Relaxed structures from a DFT study of an O vacancy near the interface of amorphous HfO2 on amorphous InGaZnO4

They can include metastable forms and reference structures, such as a clean host or a free molecule. Learned potentials proposed many of the starting structures, and made any amorphous part.

A periodic cell (Ga20Hf40In20O159Zn20, charge +2), relaxed in HSE06:
259
Lattice="11 0 0 0 11 0 0 0 26.3517" pbc="T T T"
O 7.828 1.09 0.04
O 6.001 8.473 0.106
In 1.667 9.353 0.308
O 5.05 0.102 0.472
Ga 0.857 4.403 0.718
O 4.433 5.43 0.695
O 3.391 8.286 0.705
In 9.496 2.211 0.807
Zn 5.081 2.011 0.896
O 10.358 5.705 0.89
O 0.134 8.07 1.166
O 7.649 9.811 1.486
O 7.228 5.653 1.616
Zn 6.981 7.719 1.652
In 1.881 1.088 1.854
In 9.672 9.615 1.917
In 4.713 9.651 1.874
Zn 7.227 0.71 1.961
O 0.77 2.905 2.027
Zn 5.677 4.496 2.017
O 1.792 5.492 1.957
O 0.718 10.389 1.969
O 6.44 2.663 2.134
O 3.591 2.208 2.198
Ga 8.99 5.651 2.262
In 3.563 6.672 2.261
O 8.779 7.583 2.446
Ga 0.598 6.853 2.509
O 9.176 0.928 2.562
O 9.216 3.767 2.558
O 5.285 7.828 2.791
Zn 2.844 3.851 2.872
O 3.136 10.558 3.037
O 1.89 7.942 3.212
O 5.911 10.996 3.251
Zn 7.728 3.029 3.489
O 4.456 4.922 3.451
Zn 4.303 1.087 3.717
O 10.423 5.974 3.658
Ga 1.488 9.707 3.748
In 0.006 3.885 3.819
O 10.213 9.446 4.058
O 1.055 0.556 4.438
In 9.955 0.587 4.476
O 1.886 4.071 4.564
O 7.681 5.965 4.572
In 9.023 7.679 4.595
In 5.743 7.022 4.673
Ga 6.721 10.352 4.778
O 3.637 6.745 4.945
O 7.123 8.607 4.983
O 10.144 2.621 5.229
O 6.922 3.144 5.157
O 3.773 2.13 5.346
O 8.132 0.341 5.533
In 3.64 4.653 5.519
O 1.857 9.363 5.673
O 5.362 0.042 5.809
Ga 7.263 4.758 5.896
Zn 5.584 2.048 6.025
In 2.295 0.796 6.078
Ga 2.97 7.912 6.13
O 5.616 5.507 6.29
O 9.862 7.394 6.508
Zn 0.438 8.434 6.833
O 4.671 8.38 6.775
Ga 10.566 2.921 6.981
Ga 4.927 10.091 7.294
Ga 7.875 0.703 7.362
O 8.317 4.758 7.416
O 1.877 7.204 7.418
O 0.939 1.688 7.534
O 0.032 4.614 7.486
O 3.274 4.328 7.551
Ga 9.717 5.956 7.618
O 6.561 2.046 7.702
Zn 5.579 6.898 7.674
O 3.262 10.812 7.737
O 9.266 2.033 7.983
Zn 1.734 5.405 8.078
O 8.976 10.417 8.14
O 6.357 10.503 8.354
O 7.238 7.177 8.627
O 0.59 9.356 8.622
In 7.751 3.358 8.947
In 10.588 0.435 8.95
Zn 2.094 2.186 9.073
Ga 2.355 9.926 9.13
Ga 4.22 4.476 9.206
O 4.494 6.377 9.181
In 7.756 9.062 9.158
Zn 5.486 1.279 9.271
O 10.222 6.557 9.34
O 3.951 2.617 9.502
O 1.581 0.348 9.95
O 6.089 4.448 9.928
O 3.612 8.865 9.921
Ga 10.934 8.209 9.98
O 2.394 5.301 10.08
O 7.01 1.887 10.362
Ga 3.14 7.049 10.429
In 6.324 6.578 10.489
O 9.377 8.984 10.6
O 8.829 3.927 10.693
O 4.683 0.396 10.82
O 9.956 1.104 10.791
Ga 9.589 5.609 10.824
O 1.506 2.635 10.928
O 6.467 8.807 10.856
O 1.418 7.863 11.008
Ga 4.838 9.625 11.164
In 8.111 0.589 11.471
In 3.49 1.894 11.542
Ga 1.74 4.325 11.622
O 8.162 6.459 11.579
Zn 0.711 0.641 11.741
Zn 6.815 3.411 11.69
O 4.532 6.744 11.757
O 10.991 5.035 11.859
O 3.583 3.917 12.104
In 9.796 3.088 12.452
In 8.696 8.423 12.55
O 0.306 9.907 12.601
Ga 4.488 5.286 12.85
Ga 1.081 8.266 12.925
O 4.382 9.429 12.903
O 7.871 2.115 12.957
O 6.198 4.564 13.113
O 7.919 10.399 13.075
O 2.645 0.968 13.196
O 10.84 1.582 13.342
O 10.441 7.388 13.275
O 2.04 6.676 13.423
O 1.321 3.904 13.562
Zn 7.786 5.762 13.686
Zn 5.719 8.423 13.734
O 7.348 7.619 13.839
O 9.433 4.543 13.952
Hf 0.271 5.646 14.097
Zn 10.428 10.695 14.059
Zn 3.255 10.31 14.178
Hf 1.542 2.136 14.475
Hf 7.477 0.942 14.702
O 4.288 5.55 14.674
O 1.878 8.838 14.726
O 5.717 2.252 15.1
Hf 3.009 7.135 15.265
Hf 5.654 4.233 15.399
O 4.745 8.214 15.42
O 9.065 10.893 15.399
O 0.762 0.298 15.545
O 7.356 5.147 15.611
O 8.539 2.348 15.742
O 2.994 2.655 15.827
O 1.681 5.649 15.812
O 6.135 10.809 15.766
O 0.25 2.791 15.935
O 10.238 5.988 15.859
O 3.382 10.756 16.056
Hf 9.171 4.288 16.178
Hf 4.562 1.262 16.54
Hf 10.107 1.185 16.598
Hf 1.318 9.696 16.74
Hf 5.868 9.051 16.878
O 7.521 8.011 16.965
O 2.407 7.835 17.137
O 10.808 8.233 17.136
O 5.407 4.314 17.339
Hf 0.602 6.38 17.426
Hf 1.791 3.353 17.464
O 10.875 4.325 17.639
O 10.484 10.585 17.826
O 8.307 4.648 17.948
O 5.104 7.423 17.983
O 5.871 1.482 18.053
Hf 6.746 6.114 18.203
Hf 9.053 8.74 18.154
O 9.357 1.975 18.302
O 3.485 2.282 18.252
O 2.266 10.237 18.355
O 2.093 5.147 18.549
O 1.051 1.94 18.59
O 5.081 9.944 18.568
O 7.941 10.372 18.565
Hf 3.533 8.491 19.034
Hf 5.212 3.22 19.155
O 8.125 7.189 19.234
Hf 9.819 3.791 19.302
O 10.593 6.121 19.325
Hf 9.66 0.413 19.637
Hf 2.558 0.839 19.661
O 5.843 5.276 19.737
O 1.667 7.767 19.708
Hf 6.307 0.269 19.764
O 9.985 8.932 19.988
O 6.833 2.511 20.163
O 4.548 1.29 20.366
Hf 1.373 5.765 20.38
O 8.634 4.787 20.548
O 0.502 0.175 20.609
O 2.972 9.926 20.624
O 9.689 2.2 20.748
O 0.423 4.02 20.705
O 4.246 7.594 20.685
O 4.138 3.843 20.786
O 8.104 0.174 20.92
Hf 9.27 6.702 20.922
Hf 0.794 9.12 21.052
O 2.256 1.996 21.348
O 5.98 9.937 21.451
Hf 4.646 5.71 21.6
Hf 7.498 3.567 21.726
Hf 0.371 2.215 21.845
O 0.174 7.024 21.767
O 7.905 7.841 21.869
O 2.534 5.918 22.016
Hf 4.172 9.251 22.232
Hf 4.089 2.345 22.306
O 6.483 5.225 22.314
Hf 7.891 9.799 22.393
O 2.074 8.679 22.618
O 10.065 9.556 22.586
O 4.018 0.246 22.824
O 6.12 2.426 22.838
O 8.937 5.668 22.861
O 5.056 7.413 23.104
O 4.132 4.295 23.228
O 8.643 2.927 23.256
O 0.578 0.836 23.452
O 0.358 3.398 23.5
Hf 7.219 6.762 23.521
Hf 1.562 6.955 23.47
O 8.48 0.103 24.017
O 7.186 8.778 24.1
O 3.169 2.106 24.265
Hf 9.693 4.425 24.291
Hf 10.377 10.436 24.368
O 3.932 9.303 24.478
O 6.077 0.319 24.587
Hf 7.2 2.048 24.576
O 0.092 6.044 24.587
Hf 4.079 0.277 24.847
O 2.979 6.371 24.822
O 5.835 5.902 24.935
O 0.625 8.659 24.928
Hf 1.165 2.111 24.983
Hf 4.013 4.377 25.198
O 8.477 6.426 25.23
Hf 4.586 7.546 25.26
O 5.49 2.975 25.602
O 8.227 3.637 25.599
Hf 10.167 7.321 25.849
Hf 7.273 10.038 25.754
O 10.757 0.863 25.921
O 10.73 3.417 25.932
O 9.285 9.26 25.858
O 2.24 3.716 26.006
O 2.331 0.378 26.139
Zn 7.134 5.128 26.129

A periodic cell (Ga20Hf40In20O159Zn20, charge +1, net moment 1 μB), relaxed in HSE06:
259
Lattice="11 0 0 0 11 0 0 0 26.3517" pbc="T T T"
O 7.87 1.088 0.068
O 6.052 8.462 0.125
In 1.714 9.361 0.224
O 4.383 5.764 0.448
O 5.174 0.119 0.484
Ga 0.899 4.378 0.705
O 3.423 8.321 0.673
In 9.527 2.212 0.856
O 10.431 5.684 0.903
Zn 5.236 2.053 0.959
O 0.187 8.038 1.116
O 7.694 9.821 1.53
O 7.216 5.518 1.64
Zn 6.991 7.586 1.616
In 4.81 9.606 1.819
In 1.893 1.074 1.906
In 9.72 9.58 1.876
O 0.739 10.345 1.853
O 0.809 2.894 1.995
O 1.857 5.413 1.977
Zn 7.277 0.642 2.053
O 3.664 2.178 2.181
Ga 9.017 5.582 2.221
In 3.628 6.657 2.193
O 6.592 2.489 2.348
Ga 0.64 6.8 2.433
O 8.799 7.512 2.356
O 9.263 3.746 2.568
O 9.224 1.003 2.71
Zn 6.127 4.301 2.696
O 5.344 7.797 2.79
Zn 2.946 3.812 2.855
O 3.196 10.477 2.872
O 1.963 7.862 3.116
O 4.51 4.918 3.444
O 5.889 10.89 3.39
Ga 1.579 9.64 3.559
Zn 4.286 0.993 3.666
O 10.477 5.98 3.651
Zn 8.153 2.558 3.751
In 0.118 3.903 3.765
O 10.33 9.377 3.968
O 1.212 0.652 4.099
O 7.67 6.009 4.519
In 9.126 7.648 4.526
In 10.203 0.471 4.63
O 2.003 3.997 4.56
In 5.781 7.188 4.738
Ga 6.868 10.377 4.83
O 3.669 6.825 4.939
O 7.277 8.641 4.981
O 6.856 3.184 5.102
O 10.058 2.791 5.156
O 8.235 0.566 5.337
O 3.785 1.722 5.387
In 3.631 4.82 5.521
O 1.996 9.418 5.451
Ga 7.242 4.799 5.817
In 2.142 0.57 6.016
Zn 5.485 2.123 6.077
Ga 2.984 7.999 6.119
O 5.981 0.052 6.323
O 5.65 5.589 6.294
O 9.899 7.625 6.496
O 0.133 0.073 6.613
O 4.749 8.432 6.702
Ga 9.996 3.454 6.84
Zn 0.416 8.871 6.804
Ga 7.716 0.872 7.138
O 8.483 4.76 7.248
O 0.04 4.84 7.4
O 1.822 7.43 7.396
O 3.277 4.485 7.533
Ga 4.9 10.088 7.469
Ga 9.759 6.215 7.613
Zn 5.55 6.929 7.728
O 3.16 10.675 7.696
O 6.472 2.165 7.757
O 9.173 2.157 7.835
Zn 1.746 5.594 8.066
O 8.519 10.555 8.137
In 10.392 0.442 8.549
O 7.23 7.193 8.664
O 0.551 9.504 8.818
In 7.709 3.402 9.002
O 5.804 10.354 9.006
Zn 1.959 2.154 9.133
Ga 4.155 4.49 9.24
O 4.498 6.398 9.242
Ga 2.35 9.948 9.228
In 7.572 9.118 9.271
Zn 5.457 1.323 9.445
O 10.213 6.682 9.361
O 3.879 2.629 9.506
O 6.066 4.439 9.97
O 3.614 8.867 9.986
O 2.374 5.364 10.078
Ga 10.878 8.329 10.102
O 2.072 0.411 10.252
O 7.1 1.913 10.364
O 10.031 0.929 10.496
Ga 3.137 7.096 10.527
O 9.005 3.933 10.567
In 6.3 6.546 10.553
O 9.251 9.011 10.634
Ga 9.601 5.655 10.792
O 1.329 2.71 10.919
O 1.383 7.885 11.068
O 6.448 8.703 11.051
Ga 4.884 9.758 11.119
O 4.95 0.587 11.247
In 8.256 0.603 11.424
In 3.339 1.808 11.543
Zn 0.624 0.578 11.605
Ga 1.684 4.365 11.605
O 8.148 6.394 11.609
Zn 6.695 3.266 11.772
O 4.51 6.687 11.844
O 10.984 5.158 11.886
O 3.482 3.883 12.095
In 9.836 3.185 12.445
In 8.586 8.409 12.576
O 0.242 9.903 12.569
O 4.237 9.365 12.809
O 7.923 2.127 12.924
Ga 4.415 5.197 12.886
Ga 1.041 8.289 12.964
O 6.139 4.497 13.138
O 7.984 10.443 13.05
O 10.778 1.549 13.219
O 2.611 0.981 13.293
O 10.381 7.433 13.332
O 1.999 6.671 13.442
O 1.197 3.893 13.568
Zn 5.543 8.257 13.551
Zn 7.744 5.739 13.695
O 7.228 7.579 13.839
O 9.395 4.561 13.967
Zn 10.329 10.7 14.006
Hf 0.225 5.68 14.115
Zn 3.259 10.302 14.148
Hf 1.445 2.113 14.468
Hf 7.43 0.936 14.665
O 4.239 5.5 14.706
O 1.835 8.836 14.73
O 5.661 2.242 15.097
Hf 2.974 7.125 15.266
Hf 5.643 4.22 15.416
O 4.709 8.184 15.354
O 8.99 10.871 15.397
O 0.68 0.3 15.521
O 7.34 5.141 15.63
O 8.455 2.333 15.737
O 6.089 10.811 15.743
O 2.896 2.61 15.839
O 1.64 5.645 15.819
O 0.126 2.782 15.934
O 10.196 5.987 15.888
O 3.344 10.722 16.049
Hf 9.169 4.258 16.191
Hf 4.521 1.241 16.537
Hf 10.023 1.156 16.588
Hf 1.311 9.716 16.725
Hf 5.837 9.022 16.802
O 7.512 8.031 16.951
O 2.391 7.844 17.131
O 10.796 8.245 17.13
O 5.389 4.303 17.351
Hf 0.581 6.391 17.43
Hf 1.761 3.345 17.473
O 10.871 4.328 17.649
O 10.484 10.593 17.824
O 5.091 7.409 17.944
O 5.849 1.474 18.043
O 8.301 4.632 17.957
Hf 9.043 8.752 18.147
Hf 6.744 6.111 18.19
O 9.341 1.977 18.306
O 3.47 2.279 18.254
O 2.258 10.254 18.352
O 2.092 5.144 18.542
O 5.095 9.93 18.522
O 1.036 1.966 18.642
O 7.96 10.398 18.565
Hf 3.543 8.501 19.024
Hf 5.208 3.211 19.155
O 8.123 7.192 19.221
Hf 9.822 3.781 19.309
O 10.589 6.132 19.32
Hf 9.671 0.413 19.647
Hf 6.311 0.258 19.746
Hf 2.557 0.841 19.678
O 5.845 5.287 19.728
O 1.673 7.775 19.694
O 9.987 8.957 19.978
O 6.834 2.508 20.163
O 4.554 1.282 20.367
Hf 1.378 5.77 20.363
O 0.523 0.176 20.614
O 8.643 4.785 20.555
O 2.994 9.927 20.615
O 0.423 4.034 20.714
O 4.261 7.603 20.672
O 9.705 2.197 20.755
O 4.168 3.835 20.796
O 8.104 0.18 20.919
Hf 9.265 6.704 20.921
Hf 0.807 9.127 21.034
O 2.273 2.002 21.373
O 5.986 9.936 21.442
Hf 4.668 5.726 21.6
Hf 7.502 3.566 21.727
O 0.172 7.041 21.744
Hf 0.386 2.238 21.859
O 7.913 7.851 21.865
O 2.544 5.93 21.981
Hf 4.188 9.234 22.25
Hf 4.117 2.339 22.317
O 6.512 5.233 22.298
Hf 7.897 9.801 22.393
O 2.085 8.695 22.602
O 10.06 9.581 22.579
O 4.037 0.235 22.84
O 6.15 2.434 22.875
O 8.964 5.689 22.869
O 5.093 7.412 23.095
O 8.681 2.943 23.246
O 4.152 4.3 23.215
Hf 1.549 6.97 23.437
O 0.608 0.84 23.458
O 0.391 3.406 23.512
Hf 7.248 6.76 23.549
O 8.5 0.148 24.018
O 7.247 8.79 24.119
O 3.245 2.118 24.287
Hf 9.706 4.439 24.317
Hf 10.39 10.451 24.366
O 3.957 9.287 24.508
O 6.112 0.337 24.588
Hf 7.292 2.025 24.572
O 0.104 6.049 24.588
O 2.971 6.37 24.702
Hf 4.116 0.257 24.861
O 5.89 5.879 24.887
O 0.616 8.668 24.886
Hf 1.204 2.099 24.996
Hf 4.024 4.399 25.177
O 8.495 6.372 25.269
Hf 4.587 7.461 25.321
O 8.272 3.611 25.611
O 5.579 3.103 25.709
Hf 10.167 7.315 25.84
Hf 7.284 10.055 25.784
O 10.78 0.862 25.919
O 10.762 3.401 25.93
O 9.303 9.276 25.879
O 2.282 3.72 26
O 2.372 0.404 26.124
Zn 6.954 4.918 26.179

A periodic cell (Ga20Hf40In20O159Zn20, charge +1, net moment 1 μB), relaxed in HSE06:
259
Lattice="11 0 0 0 11 0 0 0 26.3517" pbc="T T T"
O 7.861 1.112 0.072
O 6.029 8.475 0.147
In 1.685 9.381 0.242
O 4.35 5.781 0.44
O 5.163 0.129 0.481
Ga 0.857 4.394 0.691
O 3.398 8.341 0.672
In 9.537 2.204 0.872
O 10.385 5.687 0.873
Zn 5.216 2.062 0.963
O 0.151 8.04 1.137
O 7.684 9.84 1.535
O 7.183 5.53 1.648
Zn 6.943 7.591 1.65
In 4.795 9.622 1.828
In 1.87 1.09 1.916
In 9.697 9.568 1.918
O 0.718 10.352 1.881
O 0.73 2.877 1.95
O 1.816 5.428 1.966
Zn 7.264 0.659 2.066
O 3.636 2.199 2.175
Ga 8.995 5.593 2.197
In 3.604 6.667 2.189
O 6.562 2.498 2.353
O 8.75 7.511 2.388
Ga 0.624 6.823 2.469
O 9.225 3.759 2.557
O 9.207 1.016 2.733
Zn 6.107 4.307 2.718
Zn 2.943 3.847 2.826
O 5.296 7.808 2.828
O 3.189 10.514 2.867
O 1.958 7.882 3.13
O 4.487 4.942 3.445
O 5.869 10.906 3.392
O 10.441 5.981 3.646
Ga 1.606 9.673 3.586
Zn 4.272 1.034 3.683
In 0.069 3.889 3.741
Zn 8.141 2.565 3.757
O 10.275 9.363 4.002
O 1.203 0.657 4.131
O 1.954 3.956 4.495
O 7.584 5.99 4.597
In 9.055 7.63 4.558
In 10.196 0.457 4.652
In 5.701 7.128 4.781
Ga 6.825 10.349 4.832
O 3.595 6.753 4.992
O 7.199 8.608 4.989
O 6.854 3.142 5.117
O 10.018 2.789 5.153
O 8.225 0.502 5.348
O 3.794 1.784 5.407
O 2.021 9.455 5.454
In 3.526 4.733 5.566
Ga 7.177 4.749 5.877
In 2.12 0.636 6.089
Zn 5.512 2.077 6.116
Ga 2.943 7.997 6.117
O 5.943 0.012 6.329
O 5.542 5.46 6.356
O 9.836 7.617 6.525
O 0.106 0.037 6.654
O 4.724 8.328 6.747
Ga 9.996 3.46 6.838
Zn 0.355 8.895 6.802
Ga 7.774 0.81 7.138
O 8.446 4.718 7.285
O 0 4.862 7.42
O 1.776 7.495 7.409
O 2.962 4.348 7.523
Ga 4.878 10.011 7.464
Ga 9.704 6.203 7.642
O 3.154 10.621 7.738
O 6.576 2.111 7.766
Zn 5.464 6.789 7.802
O 9.265 2.116 7.85
Zn 1.711 5.706 8.14
O 8.555 10.523 8.177
Zn 2.265 2.813 8.512
In 10.426 0.418 8.62
O 7.181 7.139 8.685
O 0.494 9.464 8.823
O 5.835 10.26 8.968
In 7.81 3.294 9.053
Ga 2.313 9.864 9.234
O 4.105 2.578 9.327
In 7.584 9.065 9.258
Zn 5.58 1.208 9.398
O 4.524 6.159 9.366
O 10.172 6.687 9.402
Ga 4.442 4.339 9.761
O 3.641 8.775 9.924
O 2.099 5.664 10.111
Ga 10.846 8.318 10.137
O 6.304 4.391 10.182
O 1.921 0.196 10.372
O 7.15 1.812 10.422
O 1.546 2.843 10.39
O 9.112 3.875 10.544
O 10.008 0.931 10.562
In 6.376 6.566 10.627
Ga 3.119 7.119 10.624
O 9.22 9.024 10.684
Ga 9.635 5.608 10.822
O 4.878 0.534 11.125
O 6.458 8.704 11.059
Ga 4.875 9.714 11.08
In 3.178 1.672 11.199
O 1.363 8.077 11.158
Ga 1.692 4.362 11.403
In 8.248 0.467 11.487
Zn 0.517 0.317 11.646
O 3.702 4.024 11.585
O 8.21 6.365 11.662
Zn 6.716 3.162 11.852
O 10.992 5.027 11.911
O 4.547 6.726 11.898
In 9.817 3.097 12.419
In 8.742 8.442 12.707
O 10.942 9.787 12.718
Ga 4.419 5.167 12.844
O 4.258 9.341 12.782
O 7.994 2.071 12.969
Ga 1.014 8.28 13.037
O 2.761 1.012 13.166
O 10.978 1.579 13.154
O 6.12 4.441 13.167
O 7.983 10.429 13.194
O 10.436 7.284 13.35
O 1.581 3.897 13.351
O 2.026 6.672 13.453
Zn 5.596 8.244 13.502
Zn 7.778 5.723 13.643
O 7.284 7.578 13.829
O 9.461 4.506 13.95
Hf 0.322 5.562 14.075
Zn 3.348 10.334 14.111
Zn 10.458 10.832 14.174
Hf 1.667 2.163 14.361
O 4.199 5.445 14.65
O 1.855 8.859 14.714
Hf 7.576 0.938 14.777
O 5.821 2.247 15.152
Hf 2.995 7.109 15.25
O 4.737 8.134 15.314
Hf 5.63 4.215 15.409
O 0.854 0.355 15.542
O 9.158 10.975 15.549
O 7.332 5.154 15.562
O 8.663 2.396 15.776
O 3.108 2.668 15.763
O 0.366 2.895 15.775
O 1.708 5.554 15.835
O 10.274 5.999 15.829
O 6.206 10.82 15.799
O 3.501 10.701 16.006
Hf 9.142 4.346 16.152
Hf 4.611 1.248 16.53
Hf 10.281 1.322 16.703
Hf 1.294 9.699 16.724
Hf 5.805 9.036 16.778
O 7.49 8.067 16.951
O 2.365 7.827 17.097
O 10.785 8.248 17.118
Hf 1.835 3.416 17.342
O 5.413 4.355 17.356
Hf 0.581 6.384 17.402
O 10.848 4.285 17.61
O 10.512 10.607 17.84
O 8.283 4.702 17.935
O 5.056 7.427 17.936
O 5.868 1.506 18.068
Hf 9.035 8.79 18.132
O 3.466 2.335 18.245
Hf 6.716 6.147 18.213
O 1.032 1.869 18.28
O 2.303 10.243 18.304
O 9.336 1.988 18.354
O 2.076 5.169 18.52
O 5.104 9.943 18.523
O 7.96 10.418 18.607
Hf 3.538 8.515 19.021
Hf 5.2 3.246 19.16
O 8.107 7.237 19.22
Hf 9.791 3.822 19.296
O 10.575 6.132 19.285
Hf 2.537 0.855 19.618
Hf 9.626 0.422 19.662
O 5.817 5.33 19.745
O 1.663 7.797 19.681
Hf 6.292 0.27 19.761
O 9.978 8.961 19.973
O 6.817 2.55 20.18
O 4.529 1.294 20.347
Hf 1.36 5.786 20.342
O 8.616 4.824 20.54
O 0.521 0.215 20.55
O 0.428 4.023 20.646
O 2.969 9.964 20.596
O 4.241 7.634 20.678
O 9.689 2.226 20.77
O 4.151 3.857 20.794
Hf 9.247 6.742 20.907
O 8.071 0.215 20.952
Hf 0.797 9.155 21.016
O 2.249 2.025 21.305
O 5.964 9.949 21.45
Hf 4.644 5.748 21.611
Hf 7.497 3.596 21.742
O 0.155 7.052 21.721
Hf 0.372 2.258 21.856
O 7.904 7.875 21.876
O 2.517 5.945 21.967
Hf 4.164 9.255 22.25
Hf 4.094 2.353 22.302
O 6.486 5.251 22.307
Hf 7.87 9.824 22.413
O 2.061 8.716 22.588
O 10.048 9.612 22.565
O 4.014 0.258 22.834
O 6.125 2.461 22.874
O 8.936 5.69 22.853
O 5.067 7.429 23.093
O 4.121 4.317 23.211
O 8.666 2.947 23.256
O 0.591 0.858 23.444
Hf 1.526 6.987 23.427
O 0.378 3.433 23.494
Hf 7.228 6.776 23.55
O 8.482 0.153 24.029
O 7.207 8.807 24.128
O 3.214 2.135 24.272
Hf 9.676 4.46 24.319
Hf 10.375 10.463 24.367
O 3.943 9.309 24.499
O 6.094 0.357 24.588
Hf 7.268 2.05 24.58
O 0.082 6.071 24.574
O 2.95 6.395 24.69
Hf 4.097 0.278 24.861
O 5.865 5.902 24.889
O 0.603 8.685 24.893
Hf 1.182 2.115 24.986
Hf 3.994 4.418 25.172
O 8.479 6.397 25.251
Hf 4.565 7.485 25.323
O 8.229 3.649 25.598
O 5.543 3.116 25.709
Hf 10.148 7.333 25.837
Hf 7.267 10.074 25.794
O 10.772 0.863 25.911
O 10.728 3.405 25.907
O 9.281 9.283 25.872
O 2.249 3.742 25.992
O 2.356 0.421 26.127
Zn 6.911 4.934 26.189
